Relaxed structures from a DFT study of Si2Cl6 adsorbed on fluorinated wurtzite ZnO(10-10), with 11.9 F per nm²

They can include metastable forms and reference structures, such as a clean host or a free molecule. Learned potentials proposed many of the starting structures, and made any amorphous part.

A slab (Cl6F32O48Si2Zn64), relaxed in r2SCAN+rVV10 with the first 72 atoms held:
152
Lattice="12.9027 0 0 0 10.3924 0 0 0 34" pbc="T T F"
F 0.228 5.084 5
F 6.679 5.086 5.002
F 0.231 10.291 5
F 6.679 10.28 5.001
F 3.348 4.795 5.56
F 9.8 4.792 5.567
F 3.35 9.99 5.565
F 9.803 9.985 5.575
Zn 5.143 0.086 6.165
Zn 11.598 0.092 6.163
Zn 5.142 5.278 6.165
Zn 11.596 5.282 6.166
Zn 1.609 5.006 6.352
Zn 8.059 5.004 6.354
Zn 1.609 10.204 6.354
Zn 8.057 10.197 6.355
O 4.894 1.881 6.752
O 11.345 1.885 6.753
O 4.891 7.072 6.755
O 11.343 7.074 6.755
F 1.657 1.815 6.924
F 8.106 1.809 6.923
F 1.655 7.01 6.924
F 8.105 7.008 6.924
Zn 6.365 2.623 7.646
Zn 12.816 2.628 7.646
O 0.067 4.546 7.565
O 6.515 4.541 7.564
Zn 6.362 7.818 7.645
Zn 12.815 7.821 7.645
O 0.065 9.74 7.562
O 6.511 9.736 7.564
Zn 3.394 2.386 7.68
Zn 9.843 2.387 7.68
Zn 3.392 7.582 7.68
Zn 9.842 7.583 7.68
F 2.96 4.326 7.984
F 9.396 4.321 7.989
F 2.952 9.521 7.987
F 9.393 9.515 7.994
Zn 0.012 5.168 9.414
Zn 6.463 5.165 9.413
Zn 0.011 10.362 9.412
Zn 6.462 10.361 9.413
O 0.015 1.943 9.505
O 6.466 1.941 9.506
O 0.015 7.141 9.506
O 6.466 7.138 9.506
O 3.229 1.921 9.574
O 9.68 1.92 9.573
O 3.228 7.118 9.574
O 9.68 7.115 9.574
Zn 3.212 5.186 9.766
Zn 9.664 5.185 9.766
Zn 3.213 10.382 9.767
Zn 9.664 10.382 9.767
Zn 1.595 2.583 10.441
Zn 4.875 2.57 10.447
Zn 8.046 2.583 10.441
Zn 11.327 2.569 10.447
Zn 1.595 7.781 10.441
Zn 4.876 7.765 10.447
Zn 8.047 7.78 10.441
Zn 11.326 7.766 10.447
O 1.552 4.545 10.519
O 4.884 4.542 10.481
O 8.002 4.544 10.52
O 11.336 4.541 10.481
O 1.551 9.742 10.519
O 4.884 9.737 10.481
O 8.002 9.741 10.52
O 11.336 9.738 10.481
O 1.547 1.961 12.309
O 4.89 1.957 12.344
O 8.002 1.965 12.309
O 11.344 1.952 12.343
Zn 4.903 5.176 12.347
Zn 11.36 5.176 12.347
O 1.547 7.154 12.311
O 4.896 7.151 12.344
O 8.003 7.161 12.31
O 11.348 7.151 12.345
Zn 4.903 10.374 12.345
Zn 11.354 10.369 12.348
Zn 8.015 0.002 12.373
Zn 1.569 5.191 12.378
Zn 8.023 5.198 12.373
Zn 1.568 10.389 12.376
Zn 3.212 2.602 13.05
Zn 9.669 2.605 13.047
Zn 3.214 7.79 13.048
Zn 9.671 7.796 13.051
O 3.237 4.538 13.216
O 9.688 4.543 13.208
O 3.237 9.728 13.2
O 9.679 9.734 13.199
O 0.01 4.543 13.337
O 6.463 4.553 13.332
O 0.008 9.744 13.332
O 6.457 9.757 13.342
Zn 0.012 2.573 13.428
Zn 6.467 2.583 13.418
Zn 0.018 7.774 13.437
Zn 6.468 7.787 13.419
F 2.934 1.713 14.816
F 9.419 1.744 14.826
F 2.972 6.95 14.837
F 9.419 6.947 14.837
Zn 3.402 5.005 15.11
Zn 9.854 5.003 15.102
Zn 3.397 10.164 15.097
Zn 9.831 10.187 15.094
Zn 6.349 0.045 15.201
Zn 12.806 0.032 15.194
Zn 12.819 5.227 15.196
Zn 6.376 5.26 15.177
O 0.06 1.949 15.28
O 6.519 1.964 15.268
O 0.073 7.141 15.283
O 6.528 7.175 15.27
F 1.657 9.586 15.84
F 1.671 4.407 15.868
F 8.119 4.433 15.872
F 8.107 9.636 15.897
O 11.318 9.649 16.021
O 4.896 4.541 16.07
O 11.331 4.485 16.061
O 4.872 9.685 16.075
Zn 1.644 2.405 16.438
Zn 8.063 2.435 16.456
Zn 1.605 7.616 16.497
Zn 8.062 7.634 16.481
Zn 11.571 2.697 16.663
Zn 5.176 2.751 16.654
Zn 5.136 7.891 16.665
Zn 11.588 7.886 16.677
F 3.391 2.268 17.216
F 9.783 2.213 17.256
F 3.345 7.406 17.276
F 9.792 7.405 17.277
F 0.251 2.531 17.796
F 6.701 2.562 17.825
F 0.216 7.703 17.845
F 6.675 7.723 17.829
Cl 1.886 0.215 18.956
Cl 11.465 0.297 19.153
Cl 1.969 4.114 19.693
Cl 11.512 4.078 19.736
Si 0.295 0.861 20.075
Si 0.312 3.195 20.451
Cl 0.398 10.289 21.862
Cl 0.329 3.495 22.467

A slab (Cl6F32O48Si2Zn64), relaxed in r2SCAN+rVV10 with the first 72 atoms held:
152
Lattice="12.9027 0 0 0 10.3924 0 0 0 34" pbc="T T F"
F 0.228 5.084 5
F 6.679 5.086 5.002
F 0.231 10.291 5
F 6.679 10.28 5.001
F 3.348 4.795 5.56
F 9.8 4.792 5.567
F 3.35 9.99 5.565
F 9.803 9.985 5.575
Zn 5.143 0.086 6.165
Zn 11.598 0.092 6.163
Zn 5.142 5.278 6.165
Zn 11.596 5.282 6.166
Zn 1.609 5.006 6.352
Zn 8.059 5.004 6.354
Zn 1.609 10.204 6.354
Zn 8.057 10.197 6.355
O 4.894 1.881 6.752
O 11.345 1.885 6.753
O 4.891 7.072 6.755
O 11.343 7.074 6.755
F 1.657 1.815 6.924
F 8.106 1.809 6.923
F 1.655 7.01 6.924
F 8.105 7.008 6.924
Zn 6.365 2.623 7.646
Zn 12.816 2.628 7.646
O 0.067 4.546 7.565
O 6.515 4.541 7.564
Zn 6.362 7.818 7.645
Zn 12.815 7.821 7.645
O 0.065 9.74 7.562
O 6.511 9.736 7.564
Zn 3.394 2.386 7.68
Zn 9.843 2.387 7.68
Zn 3.392 7.582 7.68
Zn 9.842 7.583 7.68
F 2.96 4.326 7.984
F 9.396 4.321 7.989
F 2.952 9.521 7.987
F 9.393 9.515 7.994
Zn 0.012 5.168 9.414
Zn 6.463 5.165 9.413
Zn 0.011 10.362 9.412
Zn 6.462 10.361 9.413
O 0.015 1.943 9.505
O 6.466 1.941 9.506
O 0.015 7.141 9.506
O 6.466 7.138 9.506
O 3.229 1.921 9.574
O 9.68 1.92 9.573
O 3.228 7.118 9.574
O 9.68 7.115 9.574
Zn 3.212 5.186 9.766
Zn 9.664 5.185 9.766
Zn 3.213 10.382 9.767
Zn 9.664 10.382 9.767
Zn 1.595 2.583 10.441
Zn 4.875 2.57 10.447
Zn 8.046 2.583 10.441
Zn 11.327 2.569 10.447
Zn 1.595 7.781 10.441
Zn 4.876 7.765 10.447
Zn 8.047 7.78 10.441
Zn 11.326 7.766 10.447
O 1.552 4.545 10.519
O 4.884 4.542 10.481
O 8.002 4.544 10.52
O 11.336 4.541 10.481
O 1.551 9.742 10.519
O 4.884 9.737 10.481
O 8.002 9.741 10.52
O 11.336 9.738 10.481
O 1.543 1.96 12.31
O 4.892 1.953 12.342
O 8.002 1.962 12.309
O 11.346 1.952 12.345
Zn 4.907 5.179 12.343
Zn 11.354 5.174 12.346
O 1.548 7.158 12.312
O 4.894 7.154 12.345
O 8 7.162 12.31
O 11.347 7.151 12.348
Zn 4.902 10.37 12.348
Zn 11.36 10.369 12.35
Zn 8.021 -0.001 12.376
Zn 1.569 5.193 12.375
Zn 8.011 5.199 12.37
Zn 1.567 10.388 12.379
Zn 3.212 2.603 13.04
Zn 9.67 2.602 13.049
Zn 9.668 7.799 13.046
Zn 3.214 7.794 13.055
O 3.241 4.54 13.2
O 9.676 4.541 13.191
O 3.235 9.731 13.213
O 9.688 9.736 13.211
O 0.008 4.546 13.324
O 6.458 4.552 13.34
O 0.01 9.738 13.343
O 6.461 9.75 13.337
Zn 0.013 2.577 13.437
Zn 6.467 2.581 13.418
Zn 0.018 7.768 13.44
Zn 6.467 7.781 13.425
F 2.946 1.731 14.81
F 9.418 1.743 14.83
F 2.962 6.942 14.84
F 9.404 6.952 14.832
Zn 3.407 4.999 15.093
Zn 9.821 5.005 15.084
Zn 3.396 10.183 15.11
Zn 9.85 10.187 15.105
Zn 6.362 0.043 15.192
Zn 12.815 0.018 15.203
Zn 6.356 5.244 15.193
Zn 12.807 5.237 15.183
O 0.064 1.935 15.285
O 6.521 1.961 15.267
O 0.073 7.148 15.297
O 6.522 7.159 15.274
F 1.662 4.385 15.788
F 8.106 4.431 15.888
F 1.668 9.608 15.891
F 8.116 9.622 15.886
O 11.314 4.449 15.984
O 4.876 4.505 16.075
O 4.883 9.691 16.068
O 11.323 9.68 16.076
Zn 1.638 2.424 16.441
Zn 8.06 2.429 16.466
Zn 1.617 7.61 16.508
Zn 8.07 7.624 16.476
Zn 11.566 2.687 16.644
Zn 5.155 2.712 16.655
Zn 5.151 7.903 16.664
Zn 11.597 7.898 16.692
F 3.374 2.182 17.223
F 9.786 2.201 17.262
F 3.365 7.411 17.272
F 9.805 7.381 17.269
F 6.686 2.538 17.825
F 0.245 2.618 17.791
F 6.691 7.731 17.828
F 0.237 7.768 17.853
Cl 2.013 4.851 18.937
Cl 11.574 4.941 19.174
Cl 1.907 0.994 19.792
Cl 11.472 1.176 19.852
Si 0.395 4.32 20.081
Si 0.302 2.003 20.54
Cl 0.569 5.333 21.836
Cl 0.325 1.778 22.564

A slab (Cl6F32O48Si2Zn64), relaxed in r2SCAN+rVV10 with the first 72 atoms held:
152
Lattice="12.9027 0 0 0 10.3924 0 0 0 34" pbc="T T F"
F 0.228 5.084 5
F 6.679 5.086 5.002
F 0.231 10.291 5
F 6.679 10.28 5.001
F 3.348 4.795 5.56
F 9.8 4.792 5.567
F 3.35 9.99 5.565
F 9.803 9.985 5.575
Zn 5.143 0.086 6.165
Zn 11.598 0.092 6.163
Zn 5.142 5.278 6.165
Zn 11.596 5.282 6.166
Zn 1.609 5.006 6.352
Zn 8.059 5.004 6.354
Zn 1.609 10.204 6.354
Zn 8.057 10.197 6.355
O 4.894 1.881 6.752
O 11.345 1.885 6.753
O 4.891 7.072 6.755
O 11.343 7.074 6.755
F 1.657 1.815 6.924
F 8.106 1.809 6.923
F 1.655 7.01 6.924
F 8.105 7.008 6.924
Zn 6.365 2.623 7.646
Zn 12.816 2.628 7.646
O 0.067 4.546 7.565
O 6.515 4.541 7.564
Zn 6.362 7.818 7.645
Zn 12.815 7.821 7.645
O 0.065 9.74 7.562
O 6.511 9.736 7.564
Zn 3.394 2.386 7.68
Zn 9.843 2.387 7.68
Zn 3.392 7.582 7.68
Zn 9.842 7.583 7.68
F 2.96 4.326 7.984
F 9.396 4.321 7.989
F 2.952 9.521 7.987
F 9.393 9.515 7.994
Zn 0.012 5.168 9.414
Zn 6.463 5.165 9.413
Zn 0.011 10.362 9.412
Zn 6.462 10.361 9.413
O 0.015 1.943 9.505
O 6.466 1.941 9.506
O 0.015 7.141 9.506
O 6.466 7.138 9.506
O 3.229 1.921 9.574
O 9.68 1.92 9.573
O 3.228 7.118 9.574
O 9.68 7.115 9.574
Zn 3.212 5.186 9.766
Zn 9.664 5.185 9.766
Zn 3.213 10.382 9.767
Zn 9.664 10.382 9.767
Zn 1.595 2.583 10.441
Zn 4.875 2.57 10.447
Zn 8.046 2.583 10.441
Zn 11.327 2.569 10.447
Zn 1.595 7.781 10.441
Zn 4.876 7.765 10.447
Zn 8.047 7.78 10.441
Zn 11.326 7.766 10.447
O 1.552 4.545 10.519
O 4.884 4.542 10.481
O 8.002 4.544 10.52
O 11.336 4.541 10.481
O 1.551 9.742 10.519
O 4.884 9.737 10.481
O 8.002 9.741 10.52
O 11.336 9.738 10.481
O 4.872 1.949 12.344
O 1.556 1.961 12.314
O 7.991 1.955 12.308
O 11.334 1.951 12.342
Zn 4.906 5.176 12.349
Zn 11.343 5.181 12.346
O 8.066 7.149 12.291
O 11.367 7.149 12.314
O 1.585 7.161 12.32
Zn 4.883 10.369 12.347
Zn 11.34 10.368 12.347
Zn 1.555 5.197 12.373
Zn 8.006 5.191 12.383
O 4.901 7.157 12.359
Zn 1.572 10.388 12.376
Zn 8.004 10.387 12.375
Zn 9.655 2.611 13.035
Zn 3.211 2.632 13.059
Zn 3.232 7.765 13.128
Zn 9.699 7.787 13.08
O 9.679 4.546 13.22
O 3.227 4.571 13.221
O 3.228 9.718 13.239
O 9.667 9.734 13.209
O 6.45 4.535 13.33
O 12.9 4.54 13.326
O 6.437 9.738 13.343
O 0.005 9.751 13.329
Zn 0.009 2.571 13.416
Zn 6.454 2.578 13.422
Zn 0.02 7.778 13.386
Zn 6.513 7.765 13.387
F 2.953 1.772 14.845
F 9.406 1.781 14.827
F 9.93 6.986 14.88
F 2.98 6.998 14.984
Zn 3.39 5.03 15.119
Zn 9.832 4.975 15.116
O 6.89 7.059 15.113
Zn 3.343 10.203 15.108
Zn 9.804 10.229 15.094
Zn 6.329 0 15.188
Zn 12.76 0.038 15.183
Zn 12.786 5.218 15.179
Zn 6.363 5.261 15.21
O 0.043 7.137 15.218
O 6.498 1.925 15.258
O 0.046 1.953 15.269
F 1.652 4.41 15.85
F 8.127 4.371 15.898
F 1.615 9.658 15.919
F 8.084 9.712 15.941
O 4.886 4.453 16.015
O 11.278 9.679 16.038
O 11.323 4.483 16.092
O 4.811 9.849 16.17
Zn 1.589 2.429 16.465
Zn 8.036 2.395 16.467
Zn 1.428 7.668 16.496
Zn 7.984 7.688 16.494
Zn 11.392 7.824 16.487
Zn 5.113 2.655 16.607
Zn 11.565 2.684 16.654
F 3.32 2.233 17.289
F 9.778 2.172 17.269
F 9.645 7.469 17.344
Zn 4.824 8.485 17.442
F 3.048 7.708 17.555
F 0.207 2.504 17.83
F 6.636 2.477 17.818
F 12.856 7.678 17.764
F 6.58 7.914 17.833
Cl 1.571 5.303 18.979
Cl 4.889 5.637 19.132
Cl 4.588 9.351 19.767
Cl 1.28 9.204 19.984
Si 3.127 5.995 20.083
Si 2.971 8.301 20.596
Cl 3.127 4.994 21.852
Cl 3.199 8.547 22.599

A slab (Cl6F32O48Si2Zn64), relaxed in r2SCAN+rVV10 with the first 72 atoms held:
152
Lattice="12.9027 0 0 0 10.3924 0 0 0 34" pbc="T T F"
F 0.228 5.084 5
F 6.679 5.086 5.002
F 0.231 10.291 5
F 6.679 10.28 5.001
F 3.348 4.795 5.56
F 9.8 4.792 5.567
F 3.35 9.99 5.565
F 9.803 9.985 5.575
Zn 5.143 0.086 6.165
Zn 11.598 0.092 6.163
Zn 5.142 5.278 6.165
Zn 11.596 5.282 6.166
Zn 1.609 5.006 6.352
Zn 8.059 5.004 6.354
Zn 1.609 10.204 6.354
Zn 8.057 10.197 6.355
O 4.894 1.881 6.752
O 11.345 1.885 6.753
O 4.891 7.072 6.755
O 11.343 7.074 6.755
F 1.657 1.815 6.924
F 8.106 1.809 6.923
F 1.655 7.01 6.924
F 8.105 7.008 6.924
Zn 6.365 2.623 7.646
Zn 12.816 2.628 7.646
O 0.067 4.546 7.565
O 6.515 4.541 7.564
Zn 6.362 7.818 7.645
Zn 12.815 7.821 7.645
O 0.065 9.74 7.562
O 6.511 9.736 7.564
Zn 3.394 2.386 7.68
Zn 9.843 2.387 7.68
Zn 3.392 7.582 7.68
Zn 9.842 7.583 7.68
F 2.96 4.326 7.984
F 9.396 4.321 7.989
F 2.952 9.521 7.987
F 9.393 9.515 7.994
Zn 0.012 5.168 9.414
Zn 6.463 5.165 9.413
Zn 0.011 10.362 9.412
Zn 6.462 10.361 9.413
O 0.015 1.943 9.505
O 6.466 1.941 9.506
O 0.015 7.141 9.506
O 6.466 7.138 9.506
O 3.229 1.921 9.574
O 9.68 1.92 9.573
O 3.228 7.118 9.574
O 9.68 7.115 9.574
Zn 3.212 5.186 9.766
Zn 9.664 5.185 9.766
Zn 3.213 10.382 9.767
Zn 9.664 10.382 9.767
Zn 1.595 2.583 10.441
Zn 4.875 2.57 10.447
Zn 8.046 2.583 10.441
Zn 11.327 2.569 10.447
Zn 1.595 7.781 10.441
Zn 4.876 7.765 10.447
Zn 8.047 7.78 10.441
Zn 11.326 7.766 10.447
O 1.552 4.545 10.519
O 4.884 4.542 10.481
O 8.002 4.544 10.52
O 11.336 4.541 10.481
O 1.551 9.742 10.519
O 4.884 9.737 10.481
O 8.002 9.741 10.52
O 11.336 9.738 10.481
O 1.544 1.959 12.307
O 4.895 1.956 12.347
O 8.002 1.966 12.313
O 11.342 1.958 12.346
Zn 4.906 5.177 12.346
Zn 11.359 5.175 12.345
O 11.344 7.15 12.342
O 1.552 7.155 12.31
O 4.895 7.152 12.346
O 7.999 7.162 12.31
Zn 4.908 10.372 12.346
Zn 11.35 10.376 12.344
Zn 8.019 0.002 12.376
Zn 1.571 5.191 12.378
Zn 8.017 5.198 12.373
Zn 1.571 10.387 12.378
Zn 3.212 2.596 13.045
Zn 9.668 7.803 13.042
Zn 9.667 2.607 13.051
Zn 3.217 7.796 13.055
O 3.24 4.533 13.205
O 9.684 4.546 13.204
O 3.242 9.733 13.2
O 9.684 9.74 13.212
O 0.009 4.537 13.328
O 6.461 4.553 13.339
O 0.001 9.748 13.326
O 6.463 9.752 13.342
Zn 0.016 2.567 13.435
Zn 6.467 2.583 13.43
Zn 0.018 7.778 13.421
Zn 6.467 7.782 13.427
F 2.905 1.724 14.812
F 9.428 1.748 14.837
F 2.971 6.928 14.834
F 9.413 6.967 14.83
Zn 3.413 4.982 15.1
Zn 9.847 5.024 15.09
Zn 3.397 10.194 15.101
Zn 9.852 10.185 15.109
Zn 6.361 0.045 15.198
Zn 12.803 0.028 15.187
Zn 12.815 5.226 15.18
Zn 6.369 5.25 15.191
O 0.051 1.946 15.294
O 6.535 1.962 15.282
O 0.063 7.14 15.261
O 6.521 7.166 15.279
F 1.669 4.406 15.829
F 1.653 9.541 15.764
F 8.124 4.438 15.87
F 8.117 9.634 15.894
O 4.893 4.506 16.074
O 11.319 4.518 16.058
O 4.876 9.692 16.063
O 11.33 9.669 16.069
Zn 1.61 2.428 16.476
Zn 8.1 2.442 16.454
Zn 1.613 7.594 16.466
Zn 8.06 7.636 16.482
Zn 11.589 7.871 16.648
Zn 5.189 2.727 16.684
Zn 11.591 2.732 16.654
Zn 5.136 7.907 16.669
F 3.384 2.197 17.201
F 9.823 2.208 17.271
F 3.349 7.398 17.269
F 9.795 7.399 17.266
F 6.748 2.615 17.826
F 0.242 2.719 17.819
F 0.226 7.691 17.815
F 6.678 7.758 17.834
Cl 1.673 0.073 18.65
Cl 2.76 4.601 18.988
Cl 4.853 0.7 19.473
Si 2.911 0.982 20.011
Si 2.425 3.236 20.467
Cl 0.496 3.35 21.082
Cl 2.592 0.045 21.789
Cl 3.673 3.7 22.008

A slab (Cl6F32O48Si2Zn64), relaxed in r2SCAN+rVV10 with the first 72 atoms held:
152
Lattice="12.9027 0 0 0 10.3924 0 0 0 34" pbc="T T F"
F 0.228 5.084 5
F 6.679 5.086 5.002
F 0.231 10.291 5
F 6.679 10.28 5.001
F 3.348 4.795 5.56
F 9.8 4.792 5.567
F 3.35 9.99 5.565
F 9.803 9.985 5.575
Zn 5.143 0.086 6.165
Zn 11.598 0.092 6.163
Zn 5.142 5.278 6.165
Zn 11.596 5.282 6.166
Zn 1.609 5.006 6.352
Zn 8.059 5.004 6.354
Zn 1.609 10.204 6.354
Zn 8.057 10.197 6.355
O 4.894 1.881 6.752
O 11.345 1.885 6.753
O 4.891 7.072 6.755
O 11.343 7.074 6.755
F 1.657 1.815 6.924
F 8.106 1.809 6.923
F 1.655 7.01 6.924
F 8.105 7.008 6.924
Zn 6.365 2.623 7.646
Zn 12.816 2.628 7.646
O 0.067 4.546 7.565
O 6.515 4.541 7.564
Zn 6.362 7.818 7.645
Zn 12.815 7.821 7.645
O 0.065 9.74 7.562
O 6.511 9.736 7.564
Zn 3.394 2.386 7.68
Zn 9.843 2.387 7.68
Zn 3.392 7.582 7.68
Zn 9.842 7.583 7.68
F 2.96 4.326 7.984
F 9.396 4.321 7.989
F 2.952 9.521 7.987
F 9.393 9.515 7.994
Zn 0.012 5.168 9.414
Zn 6.463 5.165 9.413
Zn 0.011 10.362 9.412
Zn 6.462 10.361 9.413
O 0.015 1.943 9.505
O 6.466 1.941 9.506
O 0.015 7.141 9.506
O 6.466 7.138 9.506
O 3.229 1.921 9.574
O 9.68 1.92 9.573
O 3.228 7.118 9.574
O 9.68 7.115 9.574
Zn 3.212 5.186 9.766
Zn 9.664 5.185 9.766
Zn 3.213 10.382 9.767
Zn 9.664 10.382 9.767
Zn 1.595 2.583 10.441
Zn 4.875 2.57 10.447
Zn 8.046 2.583 10.441
Zn 11.327 2.569 10.447
Zn 1.595 7.781 10.441
Zn 4.876 7.765 10.447
Zn 8.047 7.78 10.441
Zn 11.326 7.766 10.447
O 1.552 4.545 10.519
O 4.884 4.542 10.481
O 8.002 4.544 10.52
O 11.336 4.541 10.481
O 1.551 9.742 10.519
O 4.884 9.737 10.481
O 8.002 9.741 10.52
O 11.336 9.738 10.481
Zn 11.345 0.013 12.325
O 8.037 1.934 12.305
O 4.872 1.966 12.33
O 11.343 1.974 12.323
Zn 4.872 5.21 12.322
Zn 8.018 5.222 12.34
Zn 11.379 5.163 12.338
O 11.315 7.131 12.31
O 4.865 7.182 12.325
O 7.986 7.182 12.318
Zn 4.833 0.006 12.351
O 1.619 1.945 12.37
Zn 1.581 5.181 12.379
O 1.577 7.165 12.359
Zn 1.602 10.367 12.411
Zn 7.988 10.367 12.374
Zn 9.672 7.821 13.036
Zn 9.681 2.616 13.061
O 9.675 4.559 13.148
Zn 3.212 7.842 13.144
O 6.449 4.487 13.229
O 3.26 4.556 13.183
O 9.676 9.76 13.184
Zn 3.24 2.57 13.273
O 0.02 4.522 13.34
O 12.885 9.722 13.265
Zn 0.028 2.542 13.431
Zn 6.474 2.519 13.35
Zn 6.425 7.792 13.388
Zn 12.879 7.755 13.408
O 3.267 9.789 13.392
O 6.395 9.769 13.358
F 9.413 7.027 14.838
F 9.53 1.815 14.887
F 3.489 7.02 14.921
F 4.041 1.653 15.011
Zn 9.822 5.101 15.009
Zn 6.407 5.161 15.007
F 2.102 3.183 15.1
Zn 3.175 4.953 15.088
Zn 9.834 10.214 15.068
Zn 6.366 0.075 15.162
O 12.636 1.765 15.202
Zn 12.681 5.199 15.178
O 6.463 7.08 15.198
O 12.588 7.132 15.217
Zn 12.756 10.208 15.169
O 6.683 1.977 15.253
F 1.588 9.023 15.364
Zn 3.295 10.153 15.359
F 8.072 9.489 15.648
F 8.117 4.471 15.76
O 11.196 4.42 15.998
O 4.815 4.759 16.058
F 1.556 5.403 16.128
O 11.227 9.691 16.135
Zn 5.297 2.921 16.374
O 4.989 9.76 16.418
Zn 1.149 2.264 16.487
Zn 8.105 2.508 16.527
Zn 11.317 2.596 16.504
Zn 1.247 7.394 16.549
Zn 7.873 7.611 16.468
Zn 4.97 6.871 16.575
Zn 11.287 7.846 16.613
Cl 2.132 0.489 17.347
F 9.54 7.391 17.335
F 9.705 2.078 17.415
F 6.738 3.227 17.671
F 4.763 1.514 17.834
F 12.829 2.885 17.763
F 6.429 7.427 17.766
Cl 3.167 7.357 17.852
F 12.767 7.639 17.857
Si 5.203 10.326 17.937
Cl 7.237 0.103 18.268
Si 4.43 9.67 20.076
Cl 2.447 9.495 20.423
Cl 5.401 8.008 20.688
Cl 5.105 0.89 21.129

A slab (Cl6F32O48Si2Zn64), relaxed in r2SCAN+rVV10 with the first 72 atoms held:
152
Lattice="12.9027 0 0 0 10.3924 0 0 0 34" pbc="T T F"
F 0.228 5.084 5
F 6.679 5.086 5.002
F 0.231 10.291 5
F 6.679 10.28 5.001
F 3.348 4.795 5.56
F 9.8 4.792 5.567
F 3.35 9.99 5.565
F 9.803 9.985 5.575
Zn 5.143 0.086 6.165
Zn 11.598 0.092 6.163
Zn 5.142 5.278 6.165
Zn 11.596 5.282 6.166
Zn 1.609 5.006 6.352
Zn 8.059 5.004 6.354
Zn 1.609 10.204 6.354
Zn 8.057 10.197 6.355
O 4.894 1.881 6.752
O 11.345 1.885 6.753
O 4.891 7.072 6.755
O 11.343 7.074 6.755
F 1.657 1.815 6.924
F 8.106 1.809 6.923
F 1.655 7.01 6.924
F 8.105 7.008 6.924
Zn 6.365 2.623 7.646
Zn 12.816 2.628 7.646
O 0.067 4.546 7.565
O 6.515 4.541 7.564
Zn 6.362 7.818 7.645
Zn 12.815 7.821 7.645
O 0.065 9.74 7.562
O 6.511 9.736 7.564
Zn 3.394 2.386 7.68
Zn 9.843 2.387 7.68
Zn 3.392 7.582 7.68
Zn 9.842 7.583 7.68
F 2.96 4.326 7.984
F 9.396 4.321 7.989
F 2.952 9.521 7.987
F 9.393 9.515 7.994
Zn 0.012 5.168 9.414
Zn 6.463 5.165 9.413
Zn 0.011 10.362 9.412
Zn 6.462 10.361 9.413
O 0.015 1.943 9.505
O 6.466 1.941 9.506
O 0.015 7.141 9.506
O 6.466 7.138 9.506
O 3.229 1.921 9.574
O 9.68 1.92 9.573
O 3.228 7.118 9.574
O 9.68 7.115 9.574
Zn 3.212 5.186 9.766
Zn 9.664 5.185 9.766
Zn 3.213 10.382 9.767
Zn 9.664 10.382 9.767
Zn 1.595 2.583 10.441
Zn 4.875 2.57 10.447
Zn 8.046 2.583 10.441
Zn 11.327 2.569 10.447
Zn 1.595 7.781 10.441
Zn 4.876 7.765 10.447
Zn 8.047 7.78 10.441
Zn 11.326 7.766 10.447
O 1.552 4.545 10.519
O 4.884 4.542 10.481
O 8.002 4.544 10.52
O 11.336 4.541 10.481
O 1.551 9.742 10.519
O 4.884 9.737 10.481
O 8.002 9.741 10.52
O 11.336 9.738 10.481
Zn 1.596 0.026 12.349
O 4.87 1.937 12.305
O 8.026 1.946 12.338
O 1.563 1.993 12.335
O 11.369 1.963 12.347
Zn 4.9 5.223 12.316
O 1.558 7.132 12.305
O 11.308 7.144 12.3
O 4.875 7.181 12.323
Zn 4.907 10.362 12.332
Zn 11.354 10.378 12.33
Zn 1.529 5.174 12.381
Zn 8.062 5.183 12.442
Zn 11.29 5.182 12.371
O 8.023 7.154 12.357
Zn 8.011 10.359 12.364
Zn 3.246 2.672 13.022
Zn 9.682 2.575 13.072
Zn 3.208 7.766 13.094
O 9.707 9.754 13.149
O 3.231 4.596 13.194
Zn 9.659 7.743 13.237
O 0.03 9.681 13.221
O 3.234 9.724 13.19
O 6.428 4.535 13.286
Zn 12.886 7.707 13.346
O 6.448 9.764 13.35
Zn 0.012 2.62 13.407
Zn 6.436 2.583 13.363
O 9.718 4.485 13.353
O 12.856 4.597 13.415
Zn 6.456 7.771 13.464
F 3.118 1.813 14.824
F 10.466 6.799 14.848
F 2.897 6.994 14.907
F 9.784 1.944 15.007
F 8.322 8.497 14.979
Zn 9.517 10.084 15.047
Zn 3.49 10.192 15.031
Zn 3.373 5.094 15.099
Zn 6.151 5.208 15.124
F 8.099 5.79 15.141
Zn 0.044 10.147 15.066
Zn 6.339 0.027 15.189
O 0.116 1.772 15.207
O 6.285 1.987 15.183
Zn 12.844 5.42 15.222
O 5.941 7.148 15.232
Zn 9.84 4.873 15.317
O 0.091 7.342 15.294
F 1.627 4.312 15.63
F 1.773 9.708 15.841
O 11.203 10 15.921
O 4.766 4.395 16.082
Zn 11.351 1.546 16.189
Zn 1.607 2.377 16.23
O 4.861 9.849 16.188
F 8.119 0.304 16.319
O 11.523 4.426 16.297
Zn 7.673 7.327 16.437
Zn 11.472 8.075 16.505
Zn 4.812 2.556 16.563
Zn 7.554 2.186 16.66
Zn 1.461 7.74 16.692
Zn 4.886 7.994 16.674
Cl 8.561 4.028 17.239
F 3.073 2.125 17.343
F 3.179 7.552 17.438
F 0.055 8.74 17.599
Cl 9.655 7.398 17.67
F 11.017 2.504 17.803
F 0.377 3.071 17.809
Si 11.936 4.033 17.844
F 6.422 7.642 17.833
F 6.094 1.991 17.892
Cl 0.477 5.819 18.078
Si 11.236 4.372 20.078
Cl 9.546 3.347 20.545
Cl 11.018 6.295 20.666
Cl 12.802 3.534 21.08
